Relaxed crystal structures

La3Al2 (Immm), relaxed in r2SCAN:
{"group": "Immm", "cell": {"a": 5.215, "b": 7.219, "c": 7.772}, "sites": [["La", "2a", 0, 0, 0], ["La", "4j", 0.5, 0, 0.2997], ["Al", "4h", 0, 0.1846, 0.5]]}

La3Al2 (P42/mnm), relaxed in r2SCAN:
{"group": "P4_2/mnm", "cell": {"a": 8.743, "c": 7.875}, "sites": [["La", "4f", 0.3492, 0.3492, 0], ["La", "4g", 0.2057, 0.7943, 0], ["La", "4d", 0, 0.5, 0.25], ["Al", "8j", 0.1133, 0.1133, 0.183]]}

Ti3Al2 (I4/mmm), relaxed in r2SCAN:
{"group": "I4/mmm", "cell": {"a": 2.794, "c": 21.103}, "sites": [["Ti", "2a", 0, 0, 0], ["Ti", "4e", 0, 0, 0.1964], ["Al", "4e", 0, 0, 0.4029]]}

La3Al2 (Imm2), relaxed in r2SCAN:
{"group": "Imm2", "cell": {"a": 5.187, "b": 7.218, "c": 7.822}, "sites": [["La", "2a", 0, 0, 0.018], ["La", "2b", 0, 0.5, 0.7833], ["La", "2b", 0, 0.5, 0.1879], ["Al", "4d", 0, 0.1844, 0.479]]}
